Relaxed surfaces of Ba3As2O8 (R-3m)

Miller indices refer to the conventional cell with roughly a = 5.8 Å, c = 21.2 Å. A slab's termination, or an adsorbate's site, needn't be the most stable one. Unless it was free, the lattice is the bulk crystal's, which may come from another functional.

A (0001) slab (4 As, 6 Ba and 16 O atoms), relaxed in r2SCAN+rVV10:
26
Lattice="5.7442 0 0 -2.8721 4.9746 0 0 0 28.2841" pbc="T T F"
Ba 0 0 8.039
O 2.872 0.073 8.452
O 1.5 2.451 8.452
O 4.245 2.451 8.452
As 2.872 1.658 9.047
O 0 0 10.496
Ba 0 3.316 10.559
O 2.872 1.658 10.74
As 0 0 12.188
O 0 1.598 12.745
O -1.488 4.176 12.745
O 1.488 4.176 12.745
Ba 2.872 1.658 13.309
Ba 0 3.316 14.975
O 1.384 0.799 15.539
O 4.36 0.799 15.539
O 2.872 3.377 15.539
As 0 0 16.096
O 0 3.316 17.544
Ba 2.872 1.658 17.725
O 0 0 17.788
As 0 3.316 19.237
O -1.372 2.524 19.833
O 1.372 2.524 19.833
O 0 4.901 19.833
Ba 0 0 20.245
